Relaxed structures: Fm-3m BaSe(100) on Pnnm FeSe2(010)

3 cells of BaSe(100) on 4 of FeSe2(010), with [011] along [100]; the film is strained by +2.1% and +1.9% in the plane and −0.4% along its normal. The learned potential PET-MAD placed the film on the substrate, for up to three pairs of terminations. DFT then relaxed up to 6 Å on each side of the interface, with the rest of the substrate held and the rest of the film rigid, and the same atoms of each slab alone.

The interface (18 Ba, 32 Fe and 82 Se atoms), relaxed in r2SCAN+rVV10:
132
Lattice="0 4.7704 0 -14.2866 0 0 0 0 56" pbc="T T F"
Se -10.716 3.744 7.482
Se -7.144 3.744 7.482
Se -3.573 3.744 7.482
Se -0.001 3.744 7.482
Fe -12.503 2.478 8.383
Fe -8.931 2.478 8.383
Fe -5.359 2.478 8.383
Fe -1.788 2.478 8.383
Se -10.716 1.02 8.959
Se -7.145 1.02 8.959
Se -3.573 1.02 8.959
Se -0.001 1.02 8.959
Se -12.503 3.416 10.391
Se -8.931 3.416 10.391
Se -5.359 3.416 10.391
Se -1.788 3.416 10.391
Fe -10.716 4.764 11.144
Fe -7.145 4.764 11.144
Fe -3.573 4.764 11.144
Fe -0.001 4.764 11.144
Se -12.503 1.367 11.892
Se -8.931 1.367 11.892
Se -5.359 1.367 11.892
Se -1.788 1.367 11.892
Se -10.715 3.752 13.261
Se -7.143 3.752 13.261
Se -3.572 3.752 13.261
Se 0 3.752 13.261
Fe -12.501 2.385 14.011
Fe -8.929 2.385 14.011
Fe -5.357 2.385 14.011
Fe -1.786 2.385 14.011
Se -10.715 1.018 14.761
Se -7.143 1.018 14.761
Se -3.572 1.018 14.761
Se 0 1.018 14.761
Se -12.501 3.403 16.133
Se -8.929 3.403 16.133
Se -5.357 3.403 16.133
Se -1.786 3.403 16.133
Fe -10.715 0 16.884
Fe -7.143 0 16.884
Fe -3.572 0 16.884
Fe 0 0 16.884
Se -12.501 1.367 17.634
Se -8.929 1.367 17.634
Se -5.357 1.367 17.634
Se -1.786 1.367 17.634
Se -10.715 3.752 19.006
Se -7.143 3.752 19.006
Se -3.572 3.752 19.006
Se 0 3.752 19.006
Fe -12.501 2.385 19.756
Fe -8.929 2.385 19.756
Fe -5.357 2.385 19.756
Fe -1.786 2.385 19.756
Se -10.715 1.018 20.506
Se -7.143 1.018 20.506
Se -3.572 1.018 20.506
Se 0 1.018 20.506
Se -12.501 3.403 21.878
Se -8.929 3.403 21.878
Se -5.357 3.403 21.878
Se -1.786 3.403 21.878
Fe -10.715 0 22.628
Fe -7.143 0 22.628
Fe -3.572 0 22.628
Fe 0 0 22.628
Se -12.501 1.367 23.379
Se -8.929 1.367 23.379
Se -5.357 1.367 23.379
Se -1.786 1.367 23.379
Se -7.144 3.747 24.749
Se -3.571 3.747 24.749
Se -14.284 3.753 24.75
Se -10.717 3.753 24.75
Fe -12.501 2.383 25.506
Fe -8.931 2.382 25.502
Fe -5.358 2.379 25.503
Fe -1.784 2.382 25.502
Se -14.285 1.036 26.244
Se -10.717 1.036 26.244
Se -7.146 1.022 26.24
Se -3.569 1.021 26.241
Se -8.947 3.423 27.649
Se -1.768 3.422 27.65
Se -12.5 3.426 27.662
Se -5.358 3.409 27.654
Fe -14.28 0.073 28.287
Fe -10.722 0.074 28.287
Fe -7.152 0.051 28.299
Fe -3.563 0.05 28.3
Se -5.357 1.341 29.074
Se -8.928 1.376 29.123
Se -1.787 1.373 29.119
Se -12.5 1.421 29.209
Se -7.755 4.418 31.943
Se -3.011 4.418 31.936
Ba -10.199 2.076 32.017
Ba -0.566 2.078 32.025
Ba -5.385 2.12 32.139
Se -12.527 4.418 32.052
Se -10.14 2.063 35.293
Se -5.382 2.062 35.346
Se -0.626 2.063 35.296
Ba -12.525 4.452 35.307
Ba -7.778 4.455 35.279
Ba -2.989 4.455 35.278
Ba -10.145 2.062 38.586
Ba -5.383 2.062 38.586
Ba -0.62 2.062 38.586
Se -12.526 4.447 38.586
Se -7.764 4.447 38.586
Se -3.002 4.447 38.586
Se -10.145 2.062 41.875
Se -5.383 2.062 41.875
Se -0.62 2.062 41.875
Ba -12.526 4.447 41.875
Ba -7.764 4.447 41.875
Ba -3.002 4.447 41.875
Ba -10.141 2.067 45.177
Ba -5.378 2.067 45.177
Ba -0.616 2.067 45.177
Se -12.527 4.452 45.17
Se -7.765 4.452 45.17
Se -3.003 4.452 45.17
Se -10.145 2.066 48.405
Se -5.383 2.066 48.405
Se -0.621 2.066 48.405
Ba -12.524 4.45 48.379
Ba -7.762 4.45 48.379
Ba -3 4.45 48.379

The strained slab of Fm-3m BaSe(100) alone (18 Ba and 18 Se atoms), relaxed in r2SCAN+rVV10:
36
Lattice="0 4.7704 0 -14.2866 0 0 0 0 30.24" pbc="T T F"
Se -12.526 4.446 6.943
Se -7.764 4.449 6.942
Se -3.002 4.449 6.942
Ba -10.142 2.068 6.97
Ba -5.38 2.067 6.969
Ba -0.617 2.066 6.969
Se -10.146 2.067 10.183
Se -5.383 2.067 10.182
Se -0.62 2.067 10.183
Ba -7.763 4.45 10.174
Ba -3 4.447 10.173
Ba -12.525 4.451 10.176
Ba -10.145 2.061 13.478
Ba -5.383 2.061 13.478
Ba -0.621 2.061 13.478
Se -12.526 4.446 13.478
Se -7.764 4.446 13.478
Se -3.002 4.446 13.478
Se -10.145 2.061 16.768
Se -5.383 2.061 16.768
Se -0.621 2.061 16.768
Ba -12.526 4.446 16.768
Ba -7.764 4.446 16.768
Ba -3.002 4.446 16.768
Ba -10.141 2.066 20.07
Ba -5.378 2.066 20.07
Ba -0.616 2.066 20.07
Se -12.527 4.451 20.063
Se -7.765 4.451 20.063
Se -3.003 4.451 20.063
Se -10.145 2.065 23.298
Se -5.383 2.065 23.298
Se -0.621 2.065 23.298
Ba -12.524 4.449 23.272
Ba -7.762 4.449 23.272
Ba -3 4.449 23.272
